Relaxed structures from a DFT study of these cases:
- an O vacancy with added 2 H near the interface of amorphous Al2O3 on amorphous InGa3Zn2O8
- an O vacancy near the interface of amorphous Al2O3 on amorphous InGa3Zn2O8

They can include metastable forms and reference structures, such as a clean host or a free molecule. Learned potentials proposed many of the starting structures, and made any amorphous part.

A periodic cell (Al52Ga30H2In10O157Zn20, charge +2), relaxed in HSE06:
271
Lattice="11 0 0 0 11 0 0 0 25.3497" pbc="T T T"
O 7.874 9.351 0.205
Ga 8.338 3.928 0.259
O 0.302 9.911 0.289
In 2.556 3.876 0.371
Zn 7.526 0.285 0.617
O 5.582 7.162 0.593
Zn 3.631 0.664 0.684
Ga 5.547 5.224 0.922
Ga 9.599 9.093 0.913
Ga 3.456 7.314 0.983
O 3.692 5.441 1.117
O 8.96 5.497 1.073
O 5.851 3.193 1.172
In 10.997 6.195 1.228
O 1.536 7.72 1.19
O 9.017 2.853 1.593
O 3.013 2.299 1.651
Zn 10.963 2.892 1.675
O 3.305 10.107 1.746
O 0.387 1.009 1.766
Zn 1.462 9.693 1.9
O 6.292 0.35 2.135
O 9.006 10.549 2.104
O 0.744 4.505 2.342
O 9.881 7.79 2.302
Ga 6.062 2.085 2.587
Zn 8.308 6.397 2.711
O 3.964 7.798 2.741
O 5.996 5.518 2.752
O 7.251 7.998 3.012
Ga 10.291 0.39 3.131
Zn 8.719 3.615 3.297
Ga 5.637 7.283 3.326
Ga 2.83 2.007 3.426
In 7.304 10.004 3.393
Ga 3.881 9.893 3.452
O 0.382 9.843 3.587
O 4.66 2.524 3.822
Zn 4.769 4.553 3.845
O 7.276 2.42 3.933
O 0.959 6.746 3.903
Ga 10.713 8.09 3.924
O 2.882 0.358 4.138
Ga 1.279 4.838 4.065
O 8.697 5.23 4.247
O 9.993 1.849 4.281
Zn 2.81 7.157 4.263
O 5.459 9.77 4.359
O 1.788 2.978 4.538
O 3.134 5.236 4.677
O 8.624 10.669 4.888
O 3.012 8.915 5.008
Zn 1.626 10.302 5.1
Ga 8.289 1.496 5.214
O 5.219 7.229 5.152
Ga 5.473 2.421 5.528
O 5.87 4.236 5.573
O 10.002 8.019 5.582
Zn 10.672 2.939 5.849
O 0.531 4.701 5.798
Ga 4.688 8.86 5.935
O 6.637 1.149 6.137
In 7.761 4.989 6.112
Zn 4.761 5.837 6.342
O 8.725 2.877 6.475
In 2.447 3.843 6.478
Zn 10.711 6.336 6.494
In 9.052 9.528 6.615
O 4.044 2.433 6.72
O 0.601 10.291 6.684
O 4.571 10.398 7
O 7.048 9.113 7.147
O 0.967 2.503 7.407
O 9.119 5.787 7.359
O 1.228 7.099 7.439
Ga 6.346 10.798 7.423
O 6.273 5.94 7.591
Zn 1.5 0.639 7.676
O 3.61 5.09 7.739
O 4.221 7.987 7.791
Ga 0.803 8.793 7.8
O 8.714 0.231 7.954
Ga 4.407 1.861 8.421
In 8.003 2.23 8.433
Zn 2.779 6.733 8.54
O 10.036 8.947 8.49
O 6.104 1.167 8.714
In 6.202 7.784 8.674
Ga 3.86 9.725 8.659
O 3.112 0.658 8.813
Ga 5.391 4.753 8.835
O 2.047 9.358 8.988
O 7.122 4.006 9.148
Zn 8.884 5.104 9.101
Ga 0.374 2.681 9.185
O 9.665 3.226 9.433
O 0.249 0.797 9.512
O 4.446 3.25 9.616
O 5.523 9.676 9.576
Ga 9.591 10.845 9.591
O 1.626 3.811 9.931
O 7.757 7.209 9.934
Ga 9.456 7.865 9.917
O 5.177 6.151 10.075
O 10.241 6.246 10.114
Zn 1.912 0.049 10.318
O 8.287 0.983 10.449
Zn 6.315 0.24 10.566
O 2.343 6.761 10.637
Ga 3.136 3.226 10.918
O 9.709 9.458 10.925
In 0.673 5.256 11.127
Zn 7.03 5.78 11.101
O 2.993 9.827 11.31
O 2.587 1.608 11.564
In 9.017 2.61 11.551
Ga 4.078 6.276 11.579
Ga 2.135 8.329 11.76
O 10.837 3.402 12.026
O 8.165 4.481 11.98
O 5.493 0.991 12.146
O 3.591 4.541 12.121
H 10.984 0.569 12.175
Zn 3.857 0.087 12.547
O 5.807 6.266 12.615
Ga 1.259 1.185 12.849
O 0.501 8.243 12.752
Ga 9.697 9.176 12.758
O 3.43 7.523 12.868
O 8.028 8.486 12.993
O 0.616 5.503 13.184
O 8.359 1.643 13.423
Zn 4.861 4.557 13.618
Ga 6.418 1.573 13.669
Al 7.957 4.364 13.725
Ga 6.845 7.342 13.709
O 2.264 10.879 13.694
O 6.412 3.502 13.81
Al 0.096 3.898 13.768
O 1.149 2.506 14.047
Al 0.647 6.996 14.041
H 7.108 10.115 13.97
O 9.86 10.219 14.298
O 6.459 10.721 14.348
O 9.475 3.898 14.517
O 7.858 5.969 14.507
Al 3.571 7.476 14.623
Ga 9.344 0.988 14.866
O 4.143 5.782 15.039
O 1.98 6.777 15.121
O 10.33 7.415 15.074
O 5.847 7.638 15.257
O 3.428 9.096 15.3
O 5.513 1.663 15.415
Al 2.196 10.417 15.386
O 3.163 3.485 15.55
O 0.714 4.27 15.713
Al 10.073 9.108 15.703
Al 1.515 2.514 15.825
Al 2.408 5.11 15.758
Al 8.89 6.646 15.775
O 10.518 1.917 16.024
Al 6.364 0.277 16.141
O 2.337 0.985 16.138
O 0.691 9.694 16.123
O 8.188 0.389 16.192
O 8.485 8.375 16.188
Al 4.659 2.926 16.323
Al 9.892 3.659 16.35
Al 5.322 6.164 16.339
O 5.686 4.399 16.699
Al 6.846 8.371 16.826
O 5.732 9.762 16.763
O 8.162 3.034 16.885
O 9.098 5.285 16.851
Al 4.135 9.128 16.953
O 6.889 6.491 17.224
O 4.222 7.364 17.247
Al 7.384 4.568 17.317
O 2.544 5.274 17.529
Al 8.152 1.454 17.617
O 2.911 10.143 17.582
O 4.228 2.139 17.808
O 1.567 2.624 17.786
Al 1.15 9.618 17.886
Al 2.724 1.05 17.968
O 6.517 0.955 17.965
O 10.385 3.548 18.21
Al 2.841 6.841 18.26
O 1.508 7.938 18.264
Al 1.261 4.334 18.428
O 10.385 9.163 18.407
O 1.005 0.27 18.603
Al 0.023 1.87 18.553
O 7.021 8.533 18.587
O 9.454 0.949 18.655
O 0.244 5.767 18.668
Al 9.585 5.08 19.006
Al 7.385 6.824 19.031
O 7.639 4.802 19.068
Al 10.846 7.476 19.074
Al 5.231 1.561 19.177
O 9.118 6.863 19.159
Al 9.569 10.343 19.452
O 4.693 9.21 19.597
O 3.465 0.851 19.682
Al 6.425 9.744 19.773
O 3.51 6.691 19.852
O 1.983 4.243 20.124
O 6.036 6.385 20.106
O 6.117 2.838 20.176
O 0.578 1.938 20.267
O 8.086 10.171 20.293
O 5.852 0.385 20.443
Al 1.079 0.191 20.505
Al 6.245 4.624 20.535
Al 4.914 7.716 20.643
O 2.106 9.701 20.577
Al 3.789 10.366 20.643
O 9.911 4.707 20.715
O 0.273 7.459 20.792
Al 3.031 5.434 20.945
O 10.523 10.428 20.884
Al 1.428 3.008 21.291
O 4.487 4.536 21.395
O 6.389 8.699 21.353
Al 6.735 1.657 21.509
Al 0.166 5.785 21.617
Al 1.789 8.149 21.595
O 3.668 8.252 21.881
O 8.392 2.357 21.952
O 7.298 4.871 22.02
O 1.915 6.243 22.029
Al 7.763 9.626 21.954
Al 8.958 4.197 22.116
O 1.146 0.444 22.293
O 2.812 2.439 22.275
O 0.546 3.979 22.425
O 4.024 10.92 22.426
O 7.105 0.114 22.745
Al 4.283 3.325 22.651
Al 10.746 10.242 22.656
O 5.746 2.38 22.834
O 9.219 9.069 22.778
O 9.884 5.944 22.872
Al 2.622 0.815 23.052
O 0.926 8.873 23.077
O 5.119 6.45 23.221
Al 6.663 5.781 23.403
Al 4.287 7.925 23.48
Al 5.467 10.825 23.482
Al 8.799 1.741 23.57
Al 9.36 7.457 23.563
O 10.1 0.566 23.925
O 9.355 3.581 23.933
O 7.66 7.138 23.968
O 5.508 9.139 24.047
Al 0.118 3.985 24.087
O 4.169 3.482 24.405
O 2.98 8.021 24.64
O 2.201 0.547 24.703
Al 5.795 2.561 24.746
O 6.72 4.614 24.791
Al 1.152 8.409 24.804
O 5.196 0.838 24.896
O 7.599 1.929 24.863
O 0.993 5.17 25.013
O 10.37 7.714 24.993
Al 6.666 8.197 25.02
O 0.636 2.621 25.091
Al 0.507 0.769 25.258

A periodic cell (Al52Ga30H2In10O157Zn20), relaxed in HSE06:
271
Lattice="11 0 0 0 11 0 0 0 25.3497" pbc="T T T"
Ga 8.342 3.902 0.19
O 7.852 9.353 0.212
O 0.279 9.902 0.267
In 2.514 3.902 0.406
O 5.576 7.204 0.639
Zn 7.522 0.291 0.665
Zn 3.575 0.671 0.681
Ga 5.532 5.252 0.931
Ga 9.585 9.083 0.898
Ga 3.471 7.353 0.974
O 3.681 5.473 1.103
O 8.961 5.467 1.062
O 5.795 3.188 1.186
In 10.988 6.189 1.201
O 1.531 7.717 1.158
O 8.976 2.828 1.561
Zn 10.925 2.87 1.648
O 0.354 0.989 1.735
O 2.986 2.303 1.666
O 3.32 10.075 1.717
Zn 1.464 9.699 1.861
O 9.003 10.533 2.109
O 6.301 0.339 2.185
O 0.754 4.476 2.298
O 9.892 7.791 2.293
Ga 6.062 2.085 2.587
Zn 8.306 6.404 2.662
O 6.016 5.534 2.753
O 3.976 7.799 2.77
Ga 10.307 0.359 3.129
O 7.278 7.985 3.065
Zn 8.709 3.637 3.237
Ga 2.87 2.003 3.448
Ga 5.653 7.291 3.388
Ga 3.902 9.831 3.43
In 7.336 9.991 3.441
O 0.426 9.842 3.571
O 4.692 2.539 3.842
O 7.297 2.423 3.926
Zn 4.819 4.577 3.884
O 0.994 6.743 3.851
Ga 10.752 8.084 3.907
Ga 1.288 4.83 4.02
O 2.943 0.33 4.102
O 10.036 1.845 4.25
O 8.761 5.243 4.183
Zn 2.839 7.122 4.316
O 5.479 9.675 4.351
O 1.775 2.939 4.54
O 3.127 5.193 4.57
O 8.715 10.661 4.885
O 3.038 8.89 5.039
Zn 1.677 10.316 5.096
Ga 8.359 1.496 5.178
O 5.244 7.16 5.223
Ga 5.593 2.442 5.515
O 5.998 4.268 5.565
O 10.125 8.056 5.594
Zn 10.81 2.894 5.806
O 0.548 4.723 5.753
Ga 4.706 8.826 5.97
O 6.733 1.124 6.111
In 7.913 5.007 6.063
O 8.797 2.921 6.408
In 2.502 3.876 6.431
Zn 4.931 5.775 6.516
Zn 10.878 6.393 6.535
O 4.162 2.48 6.691
In 9.216 9.572 6.669
O 0.727 10.334 6.708
O 4.667 10.424 6.972
O 7.216 9.145 7.213
O 9.209 5.894 7.311
O 1.099 2.506 7.382
O 1.389 7.134 7.516
Ga 6.428 10.797 7.46
O 3.542 5.139 7.633
Zn 1.644 0.643 7.78
O 6.457 5.822 7.756
O 4.369 8.037 7.81
Ga 0.988 8.836 7.831
O 8.956 0.303 7.969
Ga 4.577 1.986 8.395
In 8.195 2.283 8.351
O 10.238 8.965 8.489
O 6.279 1.276 8.668
Zn 2.977 6.704 8.653
Ga 4.011 9.802 8.665
In 6.312 7.796 8.75
O 3.324 0.773 8.86
O 2.201 9.545 8.977
Zn 9.009 5.348 9.095
Ga 0.55 2.788 9.173
O 9.864 3.413 9.202
Ga 5.796 4.81 9.217
O 7.453 3.998 9.503
O 5.714 9.801 9.505
O 0.46 0.913 9.56
O 4.647 3.358 9.623
Ga 9.775 0.056 9.651
O 1.75 3.986 9.884
O 7.951 7.309 9.949
O 5.049 6.298 9.972
Ga 9.656 8.021 9.959
O 10.355 6.363 10.223
Zn 2.226 0.139 10.431
O 8.458 1.277 10.38
Zn 6.482 0.341 10.58
Ga 3.239 3.342 10.832
O 2.478 6.912 10.752
O 9.727 9.64 10.912
In 8.889 3.157 11.18
In 0.909 5.456 11.173
O 3.257 9.805 11.381
O 2.588 1.796 11.519
Ga 4.239 6.439 11.684
Zn 7.668 6.555 11.774
O 10.764 3.57 11.876
O 5.439 1.113 12.036
Ga 2.314 8.409 12.044
O 3.608 4.666 12.051
H 7.59 10.73 12.082
H 10.993 0.727 12.211
O 8.158 4.752 12.233
O 5.884 6.963 12.385
Ga 8.77 9.793 12.53
Ga 1.316 1.309 12.798
Zn 4.157 10.775 12.828
O 8.112 8.154 13.004
O 0.774 8.267 12.953
O 3.534 7.515 13.148
O 0.74 5.486 13.252
Ga 6.235 1.906 13.439
O 8.111 2.1 13.608
Al 10.969 3.947 13.594
Ga 6.325 8.278 13.578
O 2.311 10.993 13.619
O 6.058 3.701 13.695
Zn 4.195 4.233 13.795
Al 7.821 4.198 13.867
O 5.885 10.07 13.884
O 1.076 2.643 14.017
Al 0.707 6.993 14.129
O 9.548 10.338 14.172
O 9.505 4.072 14.589
Ga 9.139 1.082 14.848
O 7.433 5.655 14.858
O 10.215 7.269 15.018
Al 3.626 7.465 14.981
O 5.409 1.472 15.13
O 4.167 5.699 15.109
O 5.734 7.638 15.227
Al 2.015 10.417 15.248
O 1.973 6.72 15.301
O 3.315 9.219 15.298
Al 9.898 9.02 15.383
Al 6.155 10.892 15.439
O 3.201 3.423 15.451
Al 5.825 5.847 15.741
Al 8.741 6.536 15.735
Al 1.362 2.483 15.81
O 10.409 1.911 15.935
Al 2.431 5.075 15.881
O 7.809 0.362 15.975
O 0.751 4.219 16.022
O 0.486 9.673 15.983
O 2.171 0.951 16.085
O 8.327 8.316 16.051
Al 4.692 2.766 16.223
Al 9.872 3.649 16.396
O 5.774 4.17 16.564
O 5.643 9.786 16.665
Al 6.678 8.29 16.791
O 8.093 2.874 16.939
O 9.018 5.22 16.93
Al 4.003 9.258 16.977
O 3.996 7.531 17.081
O 6.771 6.434 17.218
Al 7.354 4.427 17.372
Al 7.909 1.234 17.56
O 2.585 5.227 17.626
O 2.74 10.178 17.633
O 4.268 1.938 17.68
O 1.519 2.542 17.814
Al 0.969 9.592 17.787
Al 2.617 1.005 17.939
O 10.313 3.487 18.242
Al 2.794 6.892 18.174
O 1.389 7.926 18.204
Al 1.189 4.31 18.347
O 6.507 0.621 18.404
O 10.275 9.116 18.409
O 9.353 0.85 18.495
O 6.94 8.559 18.528
O 0.856 0.221 18.615
Al 10.916 1.82 18.578
O 0.161 5.73 18.65
Al 9.51 5.057 19.014
Al 7.302 6.843 18.978
Al 10.772 7.449 19.038
O 7.551 4.755 19.1
Al 5.108 1.524 19.231
O 9.03 6.835 19.165
Al 9.507 10.32 19.425
O 4.665 9.342 19.519
Al 6.39 10.005 19.536
O 3.369 0.904 19.681
O 3.466 6.772 19.784
O 5.981 2.869 20.146
O 1.928 4.242 20.084
O 5.984 6.422 20.092
O 0.495 1.913 20.284
O 8.009 10.235 20.276
Al 1.018 0.165 20.503
Al 6.178 4.668 20.518
Al 4.9 7.822 20.543
O 2.099 9.73 20.613
O 5.657 0.423 20.663
O 9.84 4.677 20.724
O 0.236 7.456 20.748
Al 3.785 10.431 20.68
Al 2.985 5.473 20.847
O 10.455 10.409 20.87
Al 1.378 3.021 21.253
O 6.3 8.736 21.34
O 4.42 4.577 21.39
Al 6.607 1.758 21.478
Al 1.765 8.144 21.549
Al 0.125 5.785 21.588
O 3.661 8.246 21.839
O 8.283 2.336 21.941
Al 7.678 9.612 21.891
O 7.228 4.863 22.02
O 1.889 6.255 21.973
Al 8.889 4.164 22.131
O 1.067 0.426 22.307
O 2.755 2.437 22.257
O 0.53 3.999 22.405
O 3.94 10.908 22.501
Al 10.682 10.202 22.633
Al 4.197 3.368 22.658
O 9.141 9.053 22.73
O 7.158 0.13 22.835
O 5.671 2.413 22.849
O 9.866 5.991 22.834
O 0.875 8.842 23.049
Al 2.541 0.826 23.058
O 5.073 6.431 23.337
Al 6.624 5.772 23.417
Al 4.269 7.937 23.439
Al 8.52 1.417 23.459
Al 9.321 7.465 23.541
Al 5.426 10.84 23.492
O 9.989 0.489 23.901
O 9.299 3.673 23.901
O 7.632 7.123 23.983
O 5.494 9.15 24.033
Al 0.061 3.974 24.057
O 4.096 3.481 24.417
O 2.971 8.055 24.618
O 2.139 0.564 24.714
Al 5.734 2.578 24.766
O 6.678 4.606 24.81
Al 1.135 8.402 24.774
O 5.159 0.846 24.912
O 7.547 1.919 24.859
O 0.963 5.151 24.99
O 10.335 7.716 24.979
Al 6.64 8.204 25.011
O 0.549 2.603 25.063
Al 0.429 0.762 25.225

A periodic cell (Al52Ga30H2In10O157Zn20, charge +1, net moment 1 μB), relaxed in HSE06:
271
Lattice="11 0 0 0 11 0 0 0 25.3497" pbc="T T T"
Ga 8.334 3.927 0.192
O 7.839 9.359 0.198
O 0.255 9.895 0.267
In 2.508 3.896 0.399
O 5.557 7.208 0.618
Zn 7.5 0.292 0.676
Zn 3.546 0.668 0.666
Ga 5.52 5.254 0.925
Ga 9.562 9.084 0.9
Ga 3.457 7.351 0.953
O 3.668 5.472 1.088
O 8.937 5.489 1.077
O 1.516 7.713 1.145
O 5.775 3.189 1.177
In 10.97 6.193 1.204
O 8.958 2.85 1.562
Zn 10.91 2.868 1.64
O 0.325 0.984 1.727
O 2.95 2.295 1.662
O 3.273 10.093 1.727
Zn 1.425 9.681 1.872
O 8.969 10.534 2.118
O 6.274 0.35 2.195
O 0.718 4.478 2.308
O 9.869 7.8 2.3
Ga 6.037 2.099 2.588
O 5.988 5.541 2.749
Zn 8.284 6.421 2.68
O 3.947 7.804 2.75
Ga 10.277 0.369 3.123
O 7.245 7.998 3.069
Zn 8.679 3.679 3.228
Ga 2.829 2.005 3.448
Ga 5.619 7.299 3.378
Ga 3.858 9.853 3.434
In 7.296 10.001 3.453
O 0.379 9.842 3.587
O 4.652 2.556 3.83
O 7.271 2.465 3.918
Zn 4.773 4.595 3.871
O 0.931 6.742 3.868
Ga 10.696 8.088 3.939
Ga 1.24 4.828 4.032
O 2.896 0.339 4.128
O 8.722 5.264 4.218
O 10.006 1.845 4.255
Zn 2.79 7.122 4.259
O 5.431 9.678 4.357
O 1.736 2.938 4.552
O 3.081 5.2 4.568
O 8.658 10.678 4.91
O 2.972 8.884 5.019
Zn 1.622 10.314 5.109
Ga 8.319 1.524 5.166
O 5.19 7.161 5.207
Ga 5.532 2.47 5.505
O 5.945 4.284 5.577
O 10.074 8.064 5.64
Zn 10.748 2.897 5.823
O 0.505 4.717 5.772
Ga 4.626 8.808 5.952
O 6.668 1.139 6.06
In 7.863 5.005 6.098
O 8.755 2.905 6.441
In 2.445 3.863 6.439
Zn 4.855 5.785 6.5
Zn 10.809 6.374 6.56
O 4.103 2.473 6.685
In 9.192 9.625 6.691
O 0.664 10.316 6.734
O 4.6 10.41 6.957
O 7.192 9.189 7.249
O 1.024 2.49 7.426
O 9.183 5.814 7.383
Ga 6.36 10.819 7.356
O 3.479 5.138 7.638
O 1.269 7.124 7.61
O 6.384 5.885 7.736
Zn 1.587 0.633 7.79
O 4.289 8.03 7.793
Ga 0.911 8.837 7.882
O 8.971 0.335 8.023
Ga 4.527 1.976 8.383
In 8.162 2.263 8.408
O 6.227 1.236 8.634
O 10.165 9.046 8.6
Ga 3.953 9.787 8.647
Zn 2.905 6.694 8.661
In 6.244 7.82 8.749
O 3.269 0.763 8.85
O 2.151 9.537 9
Ga 0.499 2.739 9.219
Ga 5.742 4.833 9.17
Zn 8.95 5.244 9.166
O 9.797 3.309 9.388
O 7.367 3.977 9.416
O 4.611 3.367 9.585
O 5.596 9.748 9.567
O 0.419 0.875 9.672
Ga 9.748 10.949 9.711
O 1.681 3.97 9.914
O 4.965 6.298 9.984
O 7.863 7.314 9.953
Ga 9.563 7.983 9.988
O 10.243 6.326 10.303
Zn 2.198 0.129 10.437
Zn 6.411 0.324 10.487
O 8.386 1.093 10.507
Ga 3.23 3.417 10.796
O 2.344 6.89 10.789
O 9.783 9.538 11.075
In 0.796 5.389 11.23
In 8.948 2.928 11.4
O 3.152 9.776 11.424
O 2.724 1.812 11.486
Zn 7.648 6.435 11.727
Ga 4.24 6.469 11.717
O 5.489 0.963 12.044
O 10.797 3.55 12.037
Ga 2.21 8.354 12.009
O 3.607 4.694 12.057
O 8.121 4.641 12.195
O 5.908 7.011 12.394
H 10.996 0.768 12.503
Zn 4.278 10.565 12.83
Ga 1.651 1.348 12.869
Ga 9.793 9.053 12.895
O 8.334 7.935 12.996
O 0.576 8.273 12.994
H 10.342 0.952 13.116
O 3.434 7.52 13.143
O 0.719 5.546 13.318
Ga 6.239 1.858 13.409
O 8.107 2.093 13.517
Ga 6.575 8.225 13.602
O 6.042 3.651 13.712
O 2.43 10.926 13.668
Al 0.061 3.965 13.783
Zn 4.201 4.209 13.783
O 6.091 10.003 13.836
Al 7.82 4.145 13.859
O 1.181 2.606 14.033
Al 0.719 6.992 14.279
O 9.677 10.053 14.445
O 9.487 4.025 14.62
Ga 9.303 0.974 14.736
O 7.464 5.625 14.841
Al 3.72 7.488 14.986
O 5.455 1.389 15.106
O 4.195 5.702 15.085
O 5.787 7.599 15.203
O 10.304 7.265 15.264
O 3.488 9.237 15.328
Al 2.179 10.416 15.338
O 3.263 3.419 15.442
O 2.052 6.773 15.354
Al 6.281 10.836 15.399
Al 5.858 5.798 15.715
Al 1.397 2.485 15.832
O 0.786 4.24 15.826
Al 8.761 6.487 15.76
O 7.915 0.374 15.91
Al 2.49 5.076 15.859
Al 9.994 8.974 15.93
O 10.479 1.896 15.969
O 0.702 9.629 16.038
O 2.266 0.988 16.091
O 8.317 8.222 16.136
Al 4.748 2.716 16.177
Al 9.819 3.586 16.408
O 5.806 4.125 16.528
O 5.758 9.759 16.651
Al 6.674 8.208 16.813
O 8.109 2.864 16.966
O 9.018 5.182 16.958
O 4.069 7.528 17.113
Al 4.133 9.26 17.062
O 6.749 6.359 17.233
Al 7.343 4.411 17.395
Al 7.948 1.206 17.512
O 2.584 5.217 17.608
O 2.846 10.215 17.612
O 4.331 1.945 17.667
O 1.561 2.573 17.788
Al 1.128 9.604 17.799
Al 2.696 1.047 17.931
O 10.248 9.106 18.118
O 10.359 3.482 18.22
Al 2.836 6.877 18.168
O 1.44 7.94 18.256
O 6.555 0.6 18.376
O 9.398 0.818 18.441
Al 1.225 4.305 18.398
Al 10.946 1.804 18.525
O 6.932 8.495 18.544
O 0.907 0.213 18.581
O 0.184 5.725 18.608
Al 9.528 5.051 18.983
Al 7.316 6.791 18.995
Al 10.8 7.424 18.991
O 7.568 4.758 19.118
O 9.059 6.844 19.127
Al 5.169 1.517 19.211
Al 9.532 10.276 19.328
O 4.667 9.333 19.45
Al 6.416 9.967 19.527
O 3.409 0.924 19.663
O 3.49 6.74 19.779
O 6.014 2.854 20.146
O 1.933 4.237 20.102
O 5.997 6.404 20.12
O 0.509 1.903 20.24
O 8.057 10.203 20.225
Al 1.041 0.159 20.465
Al 6.182 4.649 20.542
Al 4.908 7.812 20.516
O 5.683 0.399 20.631
O 2.135 9.736 20.571
O 9.856 4.685 20.697
O 0.244 7.469 20.702
Al 3.822 10.442 20.651
O 10.51 10.311 20.761
Al 2.999 5.466 20.867
Al 1.355 3.006 21.256
O 6.298 8.774 21.275
O 4.422 4.547 21.395
Al 6.628 1.738 21.481
Al 1.775 8.153 21.523
Al 0.12 5.8 21.571
O 3.671 8.248 21.81
O 8.3 2.339 21.941
Al 7.687 9.621 21.854
O 7.236 4.853 22.028
O 1.879 6.265 21.958
Al 8.909 4.178 22.126
O 1.046 0.416 22.259
O 2.732 2.421 22.253
O 0.503 3.991 22.4
O 3.94 10.912 22.474
Al 10.678 10.183 22.575
Al 4.188 3.331 22.653
O 9.142 9.053 22.691
O 7.159 0.135 22.796
O 5.664 2.38 22.841
O 9.848 6.006 22.797
Al 2.519 0.8 23.034
O 0.873 8.841 23.022
O 5.067 6.436 23.305
Al 6.616 5.772 23.413
Al 4.261 7.939 23.422
Al 8.525 1.418 23.459
Al 9.309 7.471 23.527
Al 5.422 10.849 23.478
O 9.992 0.476 23.864
O 9.293 3.693 23.908
O 7.621 7.132 23.965
O 5.492 9.152 24
Al 0.057 3.958 24.061
O 4.089 3.463 24.408
O 2.958 8.059 24.599
O 2.117 0.534 24.687
Al 5.727 2.564 24.766
O 6.668 4.613 24.809
Al 1.118 8.405 24.76
O 5.146 0.833 24.911
O 7.539 1.905 24.853
O 0.947 5.14 24.995
O 10.322 7.715 24.965
Al 6.628 8.21 24.997
O 0.54 2.585 25.056
Al 0.412 0.746 25.215
